Relaxed surfaces of CoAuSn2 (P-3m1)

Miller indices refer to the conventional cell with roughly a = 4.1 Å, c = 5.4 Å. A slab's termination, or an adsorbate's site, needn't be the most stable one. Unless it was free, the lattice is the bulk crystal's, which may come from another functional.

A (10-10) slab with H added as an adsorbate (Au4Co4HSn8), relaxed in RPBE with the first 8 atoms held:
17
Lattice="4.1801 5.4128 0 -4.1801 5.4128 0 0 0 20.2955" pbc="T T F"
Sn -2.09 4.222 6.025
Sn 2.09 4.222 6.025
Au 0 2.562 7.129
Au 0 7.975 7.129
Co 0 5.219 7.187
Co 0 10.631 7.187
Sn -2.09 6.46 8.184
Sn 2.09 6.46 8.184
Sn 0.01 4.365 9.589
Sn -0.01 9.778 9.589
Au 2.09 2.827 10.639
Co 2.09 5.626 10.616
Co -2.09 5.573 10.73
Au -2.09 2.836 10.845
Sn 0.008 1.164 11.795
Sn -0.008 6.577 11.795
H -2.09 4.456 11.857
